Relaxed point defects in Rb3DyO3 (C2/m)

Each is one defect in a periodic cell, named by the atoms that it adds and removes. Nearby atoms may have rearranged, and its site needn't be the most stable one. Unless it was free, the lattice is the bulk crystal's, which may come from another functional.

One O vacancy (Dy8O23Rb24, charge +2), relaxed in r2SCAN+rVV10:
55
Lattice="4.9717 6.0402 -7.0061 -4.9717 6.0402 7.0061 10.3734 6.0402 6.9948" pbc="T T T"
O 5.334 6.031 -4.718
Rb 4.04 9.017 -3.403
Rb 8.669 8.619 -3.15
Dy 5.645 6.087 -2.542
O 3.495 6.044 -2.409
O 6.392 7.847 -1.673
O 10.182 10.447 -1.674
O 2.52 10.312 -1.526
Rb 1.193 6.457 -1.122
Rb 4.115 3.62 -0.097
Rb 0.108 9.73 0.034
Rb 3.877 8.416 0.071
Rb 7.654 9.71 0.057
Rb 6.458 6.244 0.948
Rb 10.28 12.182 0.91
Rb 2.69 12.15 0.999
O 1.251 7.497 1.621
O 8.908 7.778 1.581
O 12.799 10.184 1.571
O 5.094 10.3 1.686
O 4.021 5.899 2.217
Dy 1.976 5.808 2.436
O 8.112 11.932 2.441
Dy 13.56 11.951 2.42
Dy 5.956 12.035 2.491
Rb 7.204 8.996 3.547
Rb 3.2 9.13 3.456
Rb -0.454 8.913 3.554
Rb 10.992 9.244 3.583
Dy 4.447 6.104 4.423
O 2.257 6.166 4.45
Dy -3.184 6.027 4.573
Dy 8.343 12.151 4.604
O 6.176 12.245 4.668
O 5.283 7.795 5.292
O 9.128 13.972 5.266
O -2.235 7.709 5.399
O 1.482 10.402 5.358
O 9.308 10.626 5.727
Rb 7.727 5.632 5.973
Rb 0.11 5.933 6.047
Rb 3.961 11.687 6.074
Rb 10.119 8.207 6.858
Rb 6.256 14.522 6.946
Rb 2.7 8.45 6.999
Rb 6.677 9.684 7.038
Rb 8.934 12.756 7.912
O 7.733 7.636 8.591
O 0.194 7.7 8.562
O 3.842 10.428 8.679
O 6.899 11.915 9.407
Dy 4.747 12.132 9.515
Rb 5.861 9.021 10.347
Rb 2.138 9.151 10.463
O 5.039 12.305 11.698

One O vacancy (Dy8O23Rb24, charge +1, atomic moments summing to 0.4 μB), relaxed in r2SCAN+rVV10:
55
Lattice="4.9717 6.0402 -7.0061 -4.9717 6.0402 7.0061 10.3734 6.0402 6.9948" pbc="T T T"
O 5.338 5.978 -4.69
Rb 4.115 9.007 -3.407
Rb 8.52 8.761 -3.257
Dy 5.65 6.059 -2.512
O 3.495 5.998 -2.382
O 6.431 7.782 -1.605
O 10.203 10.423 -1.641
O 2.514 10.316 -1.547
Rb 1.185 6.249 -1.069
Rb 4.029 3.627 -0.099
Rb 0.1 9.705 0.03
Rb 3.841 8.404 0.061
Rb 7.663 9.705 0.058
Rb 10.29 12.153 0.93
Rb 6.445 6.197 0.967
Rb 2.65 12.206 0.957
O 1.257 7.603 1.587
O 8.926 7.78 1.58
O 12.756 10.226 1.577
O 5.064 10.329 1.634
O 4.091 5.974 2.299
O 8.058 12.018 2.373
Dy 13.563 11.958 2.441
Dy 2.01 5.958 2.508
Dy 5.903 12.061 2.461
Rb -0.444 8.932 3.525
Rb 3.26 9.164 3.487
Rb 10.983 9.182 3.545
Rb 7.23 9.007 3.551
Dy -3.171 6.019 4.53
Dy 4.493 6.12 4.481
Dy 8.315 12.147 4.54
O 2.328 6.298 4.566
O 6.154 12.235 4.636
O -2.215 7.699 5.338
O 5.395 7.792 5.332
O 9.161 13.904 5.304
O 1.509 10.392 5.38
O 9.184 10.492 5.508
Rb 7.747 5.706 5.996
Rb 0.097 5.89 6.015
Rb 3.951 11.796 6.091
Rb 10.177 8.296 6.9
Rb 2.678 8.425 6.998
Rb 6.659 9.681 7.043
Rb 6.331 14.486 6.951
Rb 8.996 12.541 7.901
O 7.735 7.64 8.607
O 0.14 7.732 8.56
O 3.806 10.415 8.701
O 6.864 11.914 9.361
Dy 4.724 12.118 9.518
Rb 5.882 8.998 10.388
Rb 2.089 9.143 10.474
O 5.057 12.295 11.694

One Rb vacancy (Dy8O24Rb23, charge -1), loosely relaxed in r2SCAN+rVV10:
55
Lattice="4.9717 6.0402 -7.0061 -4.9717 6.0402 7.0061 10.3734 6.0402 6.9948" pbc="T T T"
O 5.276 6.05 -4.775
Rb 8.24 8.906 -3.639
Dy 5.688 6.039 -2.614
O 3.544 6.038 -2.35
O 2.624 10.291 -1.793
O 6.488 7.741 -1.693
O 10.311 10.378 -1.627
Rb 1.264 6.039 -0.93
Rb 7.63 9.702 -0.072
Rb 3.841 3.617 -0.049
Rb 3.836 8.467 -0.043
Rb 0.197 2.236 0.058
Rb 0.189 9.842 0.059
Rb 6.379 6.045 0.927
Rb 10.262 12.076 0.957
O 1.233 4.335 1.613
O 1.231 7.741 1.609
O 8.834 7.742 1.584
O 5.254 10.278 1.625
O 12.646 10.377 1.633
O 4.142 6.039 2.405
O 8.065 12.082 2.431
Dy 5.911 12.082 2.486
Dy 13.522 12.08 2.477
Dy 1.995 6.04 2.558
Rb -0.556 3.083 3.443
Rb -0.552 8.995 3.445
Rb 3.276 9.214 3.372
Rb 7.131 8.968 3.498
Rb 10.896 9.144 3.514
Rb 10.889 15.017 3.515
Dy -3.186 6.037 4.502
Dy 4.427 6.038 4.573
Dy 8.34 12.08 4.591
O 6.179 12.076 4.665
O 2.253 6.04 4.75
O -2.348 7.826 5.213
O 1.52 10.376 5.309
O 5.34 7.742 5.374
O 9.198 10.37 5.451
O 9.194 13.79 5.457
Rb 7.752 6.044 6.047
Rb 3.896 12.084 6.037
Rb -0.243 6.039 6.308
Rb 2.658 8.416 6.936
Rb 6.538 9.684 7.005
Rb 6.543 14.474 7.003
Rb 9.169 12.078 7.986
O 7.66 7.738 8.642
O 0.277 7.843 8.629
O 3.859 10.383 8.588
O 6.863 12.078 9.326
Dy 4.713 12.081 9.459
Rb 2.152 9.152 10.5
O 5.03 12.078 11.629

One Dy vacancy (Dy7O24Rb24, charge -3), loosely relaxed in r2SCAN+rVV10:
55
Lattice="4.9717 6.0402 -7.0061 -4.9717 6.0402 7.0061 10.3734 6.0402 6.9948" pbc="T T T"
O 5.027 6.035 -5.397
Rb 8.208 9.039 -3.418
Rb 4.716 8.426 -3.274
O 3.035 6.028 -2.577
O 10.394 10.361 -1.77
O 2.684 10.379 -1.581
O 6.573 8.037 -1.399
Rb 1.194 6.042 -0.84
Rb 3.913 3.657 0.018
Rb 3.912 8.421 0.024
Rb 7.764 9.807 0.08
Rb 6.317 6.039 0.616
Rb 10.236 12.078 0.856
Rb 2.601 12.083 1.069
O 12.456 10.386 1.432
O 8.944 7.814 1.64
O 1.152 4.31 1.744
O 1.155 7.769 1.741
O 4.984 10.374 1.738
O 4.114 6.036 2.245
Dy 13.416 12.075 2.303
O 8.006 12.077 2.375
Dy 1.983 6.04 2.568
Dy 5.858 12.079 2.561
Rb 7.235 8.986 3.489
Rb 3.245 9.08 3.596
Rb 11.167 9.206 3.584
Rb 11.159 14.952 3.581
Rb -0.245 9.693 3.734
Dy 4.604 6.038 4.386
Dy 8.352 12.077 4.542
Dy -3.158 6.037 4.557
O 2.482 6.044 4.716
O 6.199 12.078 4.727
O 5.431 7.753 5.234
O -2.283 7.733 5.425
O 9.172 10.368 5.394
O 9.169 13.79 5.39
Rb 3.53 12.087 5.516
O 1.612 10.09 5.608
Rb 0.098 6.034 6.021
Rb 7.807 6.036 6.029
Rb 6.398 9.765 6.945
Rb 6.395 14.39 6.944
Rb 10.322 8.427 7.046
Rb 10.323 15.729 7.042
Rb 2.794 8.313 7.085
Rb 9.161 12.084 8.088
O 7.485 7.728 8.442
O 0.014 7.745 8.744
O 3.978 10.299 8.659
Dy 4.753 12.081 9.444
O 6.902 12.078 9.377
Rb 2.255 9.131 10.495
O 5.058 12.082 11.602

One Dy vacancy (Dy7O24Rb24, charge -2, atomic moments summing to 0.8 μB), relaxed in r2SCAN+rVV10:
55
Lattice="4.9717 6.0402 -7.0061 -4.9717 6.0402 7.0061 10.3734 6.0402 6.9948" pbc="T T T"
O 5.04 6.037 -5.366
Rb 8.29 8.976 -3.475
Rb 4.702 8.485 -3.312
O 3.087 6.02 -2.523
O 10.354 10.346 -1.735
O 2.681 10.369 -1.624
O 6.615 7.893 -1.416
Rb 1.155 6.042 -0.866
Rb 3.807 3.706 -0.011
Rb 3.809 8.373 -0.002
Rb 7.712 9.787 0.059
Rb 6.324 6.041 0.744
Rb 10.262 12.079 0.885
Rb 2.589 12.083 1.053
O 12.498 10.38 1.469
O 8.882 7.767 1.578
O 5.035 10.351 1.632
O 1.189 7.789 1.75
O 1.176 4.294 1.758
O 4.106 6.033 2.305
O 8.001 12.075 2.327
Dy 13.439 12.075 2.348
Dy 5.857 12.079 2.484
Dy 1.974 6.041 2.593
Rb 7.232 8.969 3.501
Rb 3.329 9.142 3.54
Rb 11.168 9.206 3.601
Rb 11.148 14.956 3.589
Rb -0.254 9.635 3.691
Dy 4.559 6.039 4.449
Dy -3.169 6.036 4.53
Dy 8.333 12.078 4.508
O 6.176 12.078 4.647
O 2.431 6.045 4.75
O 5.393 7.77 5.266
O -2.286 7.738 5.386
O 9.149 10.37 5.369
O 9.145 13.788 5.368
O 1.651 10.227 5.597
Rb 3.778 12.085 5.899
Rb 0.042 6.037 6.009
Rb 7.811 6.04 6.052
Rb 10.306 8.421 7.036
Rb 6.458 9.743 6.971
Rb 6.455 14.413 6.969
Rb 10.306 15.74 7.034
Rb 2.743 8.325 7.071
Rb 9.157 12.089 8.084
O 7.529 7.738 8.484
O 0.066 7.77 8.64
O 3.917 10.344 8.595
Dy 4.731 12.079 9.444
O 6.876 12.079 9.351
Rb 2.252 9.147 10.511
O 5.046 12.081 11.602

One interstitial O atom (Dy8O25Rb24, charge -2), loosely relaxed in r2SCAN+rVV10:
57
Lattice="4.9717 6.0402 -7.0061 -4.9717 6.0402 7.0061 10.3734 6.0402 6.9948" pbc="T T T"
O 5.322 6.061 -4.91
Dy 3.253 6.081 -4.516
Rb 8.338 8.916 -3.487
Dy 6.128 6.07 -2.736
O 3.725 6.072 -2.425
O 2.787 10.435 -1.737
O 10.467 10.424 -1.716
O 6.406 7.818 -1.563
Rb 1.372 5.985 -1.047
Rb 3.958 8.405 -0.108
Rb 0.078 2.403 -0.015
Rb 3.993 3.757 -0.041
Rb 0.06 9.751 0.002
Rb 7.668 9.797 0.051
Rb 6.457 6.129 0.846
Rb 2.653 12.165 0.854
Rb 10.274 12.187 0.976
O 5.215 10.372 1.491
O 1.234 4.387 1.587
O 1.167 7.771 1.64
O 12.7 10.422 1.596
O 8.865 7.758 1.663
O 4.22 6.131 2.288
O 7.925 12.04 2.356
Dy 2.075 6.081 2.483
Dy 5.509 12.11 2.678
Rb 7.132 9.087 3.419
Rb 10.969 9.152 3.416
Rb 3.305 9.274 3.422
Rb -0.456 3.065 3.51
O 3.336 12.113 3.471
Rb 11.052 15.085 3.51
Rb -0.52 9.106 3.559
Dy 8.394 12.09 4.446
Dy -3.081 6.111 4.475
Dy 4.591 6.081 4.456
O 2.446 6.037 4.651
O 6.323 12.136 4.842
O -2.334 7.87 5.33
O 9.278 10.37 5.314
O 9.33 13.798 5.3
O 5.434 7.772 5.356
O 1.439 10.367 5.443
Rb 0.214 6.049 6.1
Rb 7.819 6.07 6.057
Rb 4.018 12.04 6.089
Rb 6.593 14.474 6.919
Rb 2.706 8.4 6.981
Rb 6.607 9.739 6.961
Rb 9.223 12.125 7.868
O 0.292 7.834 8.537
O 7.766 7.811 8.64
O 4.06 10.318 8.624
O 6.941 12.218 9.306
Dy 4.79 12.085 9.473
Rb 2.224 9.086 10.387
O 5.14 12.036 11.639

One interstitial O atom (Dy8O25Rb24, charge -1, atomic moments summing to 0.8 μB), loosely relaxed in r2SCAN+rVV10:
57
Lattice="4.9717 6.0402 -7.0061 -4.9717 6.0402 7.0061 10.3734 6.0402 6.9948" pbc="T T T"
O 5.318 6.056 -4.9
Dy 3.244 6.082 -4.499
Rb 8.334 8.948 -3.504
Dy 6.074 6.072 -2.752
O 3.773 6.083 -2.397
O 2.781 10.431 -1.715
O 10.441 10.418 -1.686
O 6.433 7.828 -1.599
Rb 1.366 5.99 -1.051
Rb 3.968 3.756 -0.065
Rb 3.94 8.39 -0.119
Rb 0.065 2.403 -0.03
Rb 0.06 9.747 -0.013
Rb 7.694 9.802 0.049
Rb 2.636 12.164 0.833
Rb 6.462 6.109 0.853
Rb 10.279 12.19 0.987
O 5.199 10.364 1.526
O 1.259 4.377 1.562
O 1.203 7.778 1.622
O 8.864 7.758 1.643
O 12.698 10.425 1.628
O 4.237 6.128 2.3
O 7.872 12.064 2.331
Dy 2.09 6.075 2.464
Dy 5.572 12.118 2.686
Rb 10.976 9.131 3.424
Rb 3.312 9.241 3.437
Rb -0.472 3.103 3.474
Rb 7.147 9.05 3.459
Rb -0.534 9.066 3.511
O 3.338 12.112 3.47
Rb 11.048 15.101 3.504
Dy 8.401 12.1 4.432
Dy -3.085 6.1 4.473
Dy 4.583 6.079 4.475
O 2.435 6.03 4.639
O 6.328 12.151 4.834
O -2.312 7.844 5.337
O 9.276 10.38 5.289
O 9.332 13.797 5.287
O 5.413 7.778 5.378
O 1.455 10.361 5.406
Rb 0.21 6.06 6.085
Rb 7.82 6.066 6.074
Rb 4.038 12.037 6.109
Rb 6.596 14.479 6.949
Rb 2.713 8.396 7.01
Rb 6.619 9.742 6.973
Rb 9.226 12.132 7.86
O 0.262 7.833 8.549
O 4.025 10.34 8.616
O 7.766 7.804 8.652
O 6.941 12.195 9.302
Dy 4.788 12.091 9.474
Rb 2.237 9.125 10.444
O 5.134 12.048 11.639

One interstitial Rb atom (Dy8O24Rb25, charge +1), loosely relaxed in r2SCAN+rVV10:
57
Lattice="4.9717 6.0402 -7.0061 -4.9717 6.0402 7.0061 10.3734 6.0402 6.9948" pbc="T T T"
O 5.304 5.799 -4.703
Rb 8.291 8.853 -3.371
Dy 5.576 5.904 -2.525
O 3.427 6.041 -2.398
O 2.662 10.288 -1.658
O 10.411 10.305 -1.65
O 6.475 7.58 -1.621
Rb 1.205 5.806 -0.882
Rb 3.961 8.324 -0.075
Rb 3.889 3.586 0.004
Rb 7.626 9.649 -0.032
Rb 0.238 2.398 0.108
Rb 0.615 9.594 0.245
Rb 6.447 6.015 0.898
Rb 10.355 12.01 0.887
Rb 2.671 12.292 1.039
O 4.929 10.385 1.585
O 1.409 4.125 1.713
O 12.556 10.241 1.717
O 1.078 7.536 1.84
O 8.687 7.644 1.794
O 4.241 6.137 2.41
O 8.031 11.933 2.394
Dy 13.515 11.971 2.425
Dy 5.872 12.044 2.472
Dy 2.1 5.878 2.592
Rb 6.746 8.998 3.282
Rb 3.072 9.037 3.369
Rb -0.603 3.007 3.461
Rb -0.777 8.876 3.544
Rb 10.749 9.071 3.467
Rb 10.956 14.833 3.58
Dy 4.572 6.018 4.563
Dy 8.282 11.966 4.582
O 6.123 12.16 4.663
O 2.442 5.784 4.76
O 5.185 7.845 5.42
O 1.337 10.189 5.351
O -2.481 7.656 5.458
O 8.961 10.181 5.482
O 9.254 13.619 5.48
Rb 7.908 7.414 5.826
Rb 3.829 11.431 5.9
Rb 0.031 5.956 5.968
Rb 8.111 16.141 6.04
Rb 2.669 8.238 6.929
Rb 5.935 14.072 7.017
Rb 6.467 9.833 7.264
Rb 9.071 12.245 8.052
O 0.117 7.71 8.58
O 7.77 7.697 8.597
O 3.85 10.278 8.577
O 6.707 12.039 9.393
Dy 4.566 11.945 9.612
Rb 1.95 9.054 10.217
Dy 7.091 11.976 11.561
O 4.937 11.818 11.785

One interstitial Dy atom (Dy9O24Rb24, charge +3), loosely relaxed in r2SCAN+rVV10:
57
Lattice="4.9717 6.0402 -7.0061 -4.9717 6.0402 7.0061 10.3734 6.0402 6.9948" pbc="T T T"
Dy 3.244 6.046 -4.555
O 5.431 6.031 -4.426
O 3.249 6.073 -2.399
Dy 5.368 6.038 -2.28
O 2.719 10.419 -1.701
O 10.435 10.37 -1.735
O 6.362 7.746 -1.513
Rb 1.176 6.033 -0.854
Rb 7.855 9.675 -0.124
Rb 0.116 2.377 -0.001
Rb 0.126 9.703 0.006
Rb 3.85 3.558 0.059
Rb 3.855 8.52 0.06
Rb 6.57 6.042 0.803
Rb 2.582 12.082 0.925
Rb 10.245 12.075 1.05
O 9.183 7.494 1.31
O 12.726 10.398 1.623
O 1.158 4.344 1.67
O 1.153 7.72 1.665
O 4.886 10.424 1.925
O 4.266 6.031 2.254
Dy 2.091 6.035 2.458
O 7.95 12.083 2.469
Dy 5.829 12.083 2.691
Rb 6.966 8.969 3.277
Rb 3.03 3.05 3.45
Rb 3.021 9.007 3.443
Rb -0.518 3.049 3.519
Rb -0.523 9.027 3.508
Rb 11.11 9.258 3.592
Rb 11.138 14.892 3.603
Dy -3.093 6.041 4.432
Dy 4.593 6.038 4.424
O 2.447 6.03 4.641
Rb 3.405 12.055 4.636
Dy 8.351 12.085 4.622
O 6.141 12.091 5.14
O -2.261 7.709 5.297
O 5.455 7.75 5.269
O 9.194 10.37 5.423
O 9.216 13.79 5.421
O 1.369 10.359 5.497
Rb 0.171 6.052 6.102
Rb 7.758 6.052 6.161
Rb 6.879 9.371 6.838
Rb 6.913 14.805 6.827
Rb 2.888 8.441 6.876
Dy 5.41 12.099 7.273
Rb 9.184 12.061 8.165
O 4.208 10.647 8.276
O 7.766 7.73 8.611
O -0.08 7.696 8.916
O 6.49 12.076 9.193
Dy 4.409 12.072 9.9
Rb 1.982 9.152 10.271
O 5.171 12.078 11.862

One interstitial Dy atom (Dy9O24Rb24, charge +2, atomic moments summing to 0.6 μB), loosely relaxed in r2SCAN+rVV10:
57
Lattice="4.9717 6.0402 -7.0061 -4.9717 6.0402 7.0061 10.3734 6.0402 6.9948" pbc="T T T"
O 5.414 6.022 -4.457
O 3.29 6.118 -2.407
Dy 5.403 6.039 -2.3
O 2.734 10.416 -1.706
O 10.23 10.351 -1.573
O 6.361 7.753 -1.515
Rb 1.203 6.01 -0.901
Rb 0.133 2.369 -0.035
Rb 0.151 9.707 -0.029
Rb 7.852 9.661 -0.044
Rb 3.844 3.562 0.08
Rb 3.85 8.511 0.071
Rb 6.546 6.039 0.822
Rb 2.591 12.082 0.946
Rb 10.225 12.077 1.007
O 9.303 7.502 1.287
O 1.173 4.319 1.633
O 1.158 7.729 1.629
O 12.733 10.396 1.626
O 4.855 13.727 1.927
O 4.836 10.426 1.964
O 4.233 6.034 2.218
Dy 2.089 6.028 2.429
O 7.921 12.073 2.423
Dy 13.607 12.097 2.434
Dy 5.802 12.08 2.718
Rb 6.846 8.927 3.382
Rb 3.009 3.043 3.522
Rb -0.529 3.059 3.506
Rb -0.559 9.023 3.479
Rb 2.979 9.002 3.511
Rb 11.051 9.175 3.486
Rb 11.121 14.96 3.517
Dy -3.08 6.043 4.404
Dy 4.618 6.035 4.415
O 2.448 6.029 4.586
Dy 8.389 12.082 4.574
Rb 3.465 12.015 4.868
O 6.215 12.111 5.119
O -2.256 7.722 5.291
O 5.25 7.765 5.424
O 9.22 10.357 5.372
O 9.26 13.791 5.367
O 1.334 10.334 5.497
Rb 0.195 6.064 6.069
Rb 7.773 6.07 6.124
Rb 6.885 9.359 6.8
Rb 6.955 14.846 6.784
Rb 2.877 8.459 6.965
Dy 5.583 12.127 7.322
Rb 9.231 12.049 8.107
O 4.33 10.667 8.205
O 7.804 7.757 8.591
O 6.643 12.076 9.197
Dy 4.325 12.061 9.89
Rb 1.852 9.178 10.393
O 5.191 12.069 11.822

O in place of one Rb atom (Dy8O25Rb23, charge -1), loosely relaxed in r2SCAN+rVV10:
56
Lattice="4.9717 6.0402 -7.0061 -4.9717 6.0402 7.0061 10.3734 6.0402 6.9948" pbc="T T T"
O 5.388 6.009 -4.737
Dy 3.24 6.017 -4.528
Rb 8.243 8.816 -3.707
Rb 4.508 9.031 -3.48
Dy 5.759 5.945 -2.587
O 3.607 5.881 -2.378
O 2.62 10.178 -1.809
O 6.505 7.685 -1.687
O 10.312 10.295 -1.544
Rb 1.302 6.367 -1.015
Rb 7.634 9.644 -0.156
Rb 3.926 3.61 -0.096
Rb 0.475 2.114 0.04
Rb 3.907 8.488 -0.015
Rb 0.254 9.847 0.112
Rb 6.447 6.168 0.953
Rb 10.279 11.425 1.078
O 1.461 7.695 1.531
O 9.05 7.909 1.572
O 5.398 10.212 1.589
O 12.916 10.301 1.641
O 1.292 4.24 1.69
O 12.035 13.573 1.835
O 4.254 5.781 2.435
O 8.109 12.244 2.415
Dy 2.112 5.975 2.533
Dy 5.969 12.032 2.472
Rb -0.344 8.878 3.413
Rb 7.334 9.005 3.531
Rb 3.48 9.148 3.463
Rb 11.2 9.143 3.64
Rb 10.639 15.147 3.573
Dy -3.089 5.947 4.443
Dy 4.501 5.962 4.593
Dy 8.399 12.122 4.568
O 2.324 6.079 4.725
O 6.24 11.914 4.655
O -2.157 7.689 5.158
O 5.496 7.69 5.237
O 1.665 10.31 5.311
O 9.421 10.454 5.332
O 9.137 13.85 5.485
Rb 7.787 6.05 6.049
Rb 3.966 12.177 6.039
Rb -0.138 6.008 6.285
Rb 2.758 8.374 7.026
Rb 6.442 9.623 6.996
Rb 6.759 14.4 7.056
Rb 9.269 11.612 7.941
O 8.382 7.882 8.201
O 0.277 7.769 8.612
O 3.795 10.535 8.613
O 6.928 11.975 9.263
Dy 4.788 12.184 9.44
Rb 2.043 9.202 10.448
O 5.13 12.146 11.606

O in place of one Rb atom (Dy8O25Rb23, charge -3), loosely relaxed in r2SCAN+rVV10:
56
Lattice="4.9717 6.0402 -7.0061 -4.9717 6.0402 7.0061 10.3734 6.0402 6.9948" pbc="T T T"
O 5.18 6.073 -4.702
Rb 8.348 8.916 -3.652
Dy 5.769 6.023 -2.647
O 3.715 5.931 -2.152
O 2.801 10.284 -1.871
O 6.594 7.76 -1.74
O 10.396 10.308 -1.747
Rb 1.407 6.189 -0.899
Rb 3.855 3.629 -0.092
Rb 3.987 8.458 -0.096
Rb 7.736 9.711 -0.073
Rb 0.195 2.156 0.083
Rb 0.162 9.916 0.1
Rb 6.502 5.961 0.831
Rb 10.379 11.981 0.871
O 12.922 10.336 1.458
O 1.34 4.317 1.599
O 8.87 7.707 1.566
O 5.341 10.276 1.593
O 1.32 7.78 1.658
O 8.109 12.127 2.148
O 4.235 6.063 2.345
Dy 2.084 6.043 2.53
Dy 6.036 12.092 2.472
Dy 13.231 12.063 2.65
Rb 3.418 9.18 3.333
Rb -0.434 2.998 3.355
Rb -0.46 9.065 3.389
Rb 11.003 14.9 3.442
Rb 7.236 9.023 3.499
Rb 11.061 9.228 3.506
O 11.056 12.062 3.499
Rb 7.269 15.111 3.517
Dy 8.892 12.06 4.301
Dy -3.065 6.01 4.438
Dy 4.562 6.018 4.508
O 6.468 12.065 4.574
O 2.392 6.018 4.71
O -2.188 7.768 5.166
O 1.765 10.382 5.226
O 5.46 7.731 5.301
O 9.159 10.292 5.463
O 9.185 13.792 5.492
Rb 4.097 12.109 5.944
Rb 7.919 6.099 6.088
Rb -0.104 6.046 6.289
Rb 2.792 8.378 6.941
Rb 6.7 9.736 6.891
Rb 6.757 14.392 6.912
Rb 9.224 12.005 7.856
O 7.935 7.774 8.491
O 0.342 7.868 8.618
O 3.94 10.388 8.562
O 6.953 12.081 9.263
Dy 4.806 12.075 9.441
O 5.156 12.043 11.606

O in place of one Rb atom (Dy8O25Rb23, charge -2, atomic moments summing to 0.8 μB), loosely relaxed in r2SCAN+rVV10:
56
Lattice="4.9717 6.0402 -7.0061 -4.9717 6.0402 7.0061 10.3734 6.0402 6.9948" pbc="T T T"
O 5.135 6.081 -4.731
Dy 5.778 6.027 -2.672
O 3.723 5.931 -2.162
O 2.772 10.273 -1.855
O 6.598 7.748 -1.758
O 10.414 10.324 -1.725
Rb 1.424 6.188 -0.874
Rb 3.873 3.628 -0.081
Rb 3.993 8.46 -0.086
Rb 7.724 9.714 -0.082
Rb 0.233 2.154 0.084
Rb 0.2 9.911 0.102
Rb 6.502 5.976 0.822
Rb 10.354 11.981 0.846
O 8.903 7.719 1.541
O 12.911 10.317 1.505
O 1.328 4.324 1.593
O 1.322 7.771 1.641
O 5.338 10.281 1.608
O 8.106 12.128 2.16
O 4.241 6.052 2.346
Dy 2.092 6.04 2.531
Dy 6.028 12.089 2.486
Dy 13.252 12.047 2.689
Rb 3.424 9.161 3.336
Rb 3.386 2.899 3.358
Rb -0.428 3.027 3.385
Rb -0.444 9.028 3.42
Rb 7.23 8.994 3.469
Rb 11.052 9.191 3.493
O 11.048 12.065 3.504
Rb 10.998 14.934 3.457
Dy 8.834 12.075 4.296
Dy -3.071 6.009 4.447
Dy 4.566 6.022 4.509
O 6.509 12.06 4.598
O 2.394 6.022 4.711
O -2.211 7.778 5.175
O 1.758 10.394 5.206
O 5.477 7.725 5.313
O 9.183 10.299 5.441
O 9.195 13.817 5.46
Rb 4.094 12.108 5.937
Rb 7.919 6.064 6.082
Rb -0.114 6.045 6.293
Rb 2.776 8.381 6.927
Rb 6.68 9.741 6.885
Rb 6.735 14.388 6.9
Rb 9.227 12.026 7.865
O 7.909 7.756 8.526
O 3.962 10.387 8.539
O 0.335 7.857 8.634
O 6.96 12.071 9.267
Dy 4.812 12.079 9.425
Rb 2.279 9.107 10.483
O 5.148 12.049 11.597

O in place of one Dy atom (Dy7O25Rb24, charge +1), loosely relaxed in r2SCAN+rVV10:
56
Lattice="4.9717 6.0402 -7.0061 -4.9717 6.0402 7.0061 10.3734 6.0402 6.9948" pbc="T T T"
O 4.957 6.058 -5.634
Dy 3.282 6.036 -4.397
Rb 4.417 9.003 -3.498
Rb 8.337 8.957 -3.533
O 5.921 6.045 -2.465
O 3.601 6.022 -2.199
O 6.452 7.223 -1.883
O 2.627 10.351 -1.682
O 10.255 10.313 -1.538
Rb 1.198 6.062 -1.051
Rb 0.077 2.425 -0.048
Rb 3.734 3.717 -0.036
Rb 3.742 8.365 -0.036
Rb 0.045 9.668 -0.029
Rb 7.726 9.81 0.072
Rb 6.338 6.042 0.863
Rb 10.388 12.054 1.061
Rb 2.569 12.063 1.153
O 8.781 7.74 1.526
O 5.074 10.318 1.565
O 1.281 4.308 1.677
O 1.294 7.784 1.671
O 12.629 10.384 1.862
O 8.013 12.089 2.289
Dy 5.867 12.078 2.413
O 4.211 6.03 2.46
Dy 2.059 6.045 2.566
Rb -0.538 9.118 3.523
Rb 10.861 9.092 3.53
Rb 3.384 9.157 3.483
Rb 10.84 15.068 3.535
Rb 7.119 8.921 3.562
Dy 8.29 12.081 4.485
Dy 4.523 6.035 4.624
O 6.145 12.07 4.569
O 2.363 6.048 4.751
O 1.496 10.912 5.114
O -2.342 7.763 5.316
O 9.115 10.384 5.386
O 9.102 13.778 5.397
O 5.299 7.791 5.466
Rb -0.024 6.042 6.029
Rb 3.993 12.091 6.061
Rb 7.965 6.057 6.255
Rb 2.773 8.295 7.089
Rb 6.602 9.662 7.091
Rb 6.605 14.487 7.081
Rb 9.195 12.082 8.014
O 3.792 10.391 8.531
O 0.085 7.788 8.571
O 7.619 7.712 8.888
O 6.848 12.068 9.297
Dy 4.687 12.081 9.405
Rb 2.133 9.195 10.564
O 4.992 12.08 11.549
Dy 7.153 12.075 11.483

O in place of one Dy atom (Dy7O25Rb24, charge -1), loosely relaxed in r2SCAN+rVV10:
56
Lattice="4.9717 6.0402 -7.0061 -4.9717 6.0402 7.0061 10.3734 6.0402 6.9948" pbc="T T T"
O 5.034 6.036 -5.319
Rb 8.338 8.886 -3.565
Rb 4.679 8.511 -3.362
O 2.993 6.095 -2.514
O 5.933 6.012 -1.768
O 6.741 7.258 -1.665
O 2.715 10.35 -1.674
O 10.229 10.28 -1.696
Rb 1.067 5.997 -0.877
Rb 3.687 8.272 -0.056
Rb 3.699 3.788 -0.039
Rb 7.65 9.632 -0.04
Rb 10.252 12.07 0.884
Rb 6.402 6.038 0.951
Rb 2.56 12.048 1.091
O 5.116 10.299 1.483
O 12.519 10.374 1.479
O 8.813 7.745 1.629
O 1.233 7.831 1.736
O 1.207 4.292 1.75
Dy 5.881 12.072 2.343
O 8.012 12.112 2.271
O 4.089 6.029 2.361
Dy 13.423 12.092 2.358
Dy 1.952 6.059 2.604
Rb 7.183 8.99 3.53
Rb 3.43 9.214 3.465
Rb 11.126 9.218 3.58
Rb -0.236 9.681 3.642
Rb 11.128 14.908 3.593
Dy -3.143 6.036 4.525
Dy 4.503 6.024 4.507
O 6.15 12.038 4.498
Dy 8.31 12.074 4.469
O 2.373 6.073 4.766
O -2.272 7.77 5.341
O 5.322 7.781 5.303
O 9.093 10.365 5.366
O 1.798 10.825 5.374
O 9.064 13.776 5.411
Rb -0.016 6.048 5.991
Rb 7.804 6.058 6.052
Rb 4.11 12.095 6.172
Rb 10.303 8.411 7.022
Rb 2.69 8.458 6.983
Rb 6.527 9.728 7.004
Rb 6.512 14.447 7.018
Rb 10.3 15.764 6.999
Rb 9.116 12.175 8.129
O 0.114 7.802 8.508
O 7.561 7.761 8.469
O 3.838 10.363 8.638
O 6.819 12.081 9.346
Dy 4.692 12.072 9.521
Rb 2.199 9.119 10.543
O 5.075 12.065 11.658
